Relaxed structures from a DFT study of gaseous ZnF2; name: zinc difluoride

They can include metastable forms and fragments. An ion may have rearranged or come apart. Learned potentials proposed many of the starting structures.

The neutral form of ZnF2 (2 F and 1 Zn atoms, singlet), relaxed in ωB97X-D3(BJ):
3
pbc="F F F"
Zn 0 0 0
F -1.475 0.334 0.855
F 1.475 -0.334 -0.855

The cation of ZnF2 (2 F and 1 Zn atoms, charge +1, doublet), relaxed in ωB97X-D3(BJ):
3
pbc="F F F"
Zn 0.002 0 0.001
F -1.494 0.327 0.869
F 1.492 -0.327 -0.87

The anion of ZnF2 (2 F and 1 Zn atoms, charge -1, doublet), relaxed in ωB97X-D3(BJ):
3
pbc="F F F"
Zn -0.313 0.077 -0.55
F -1.203 0.285 1.096
F 1.516 -0.362 -0.545
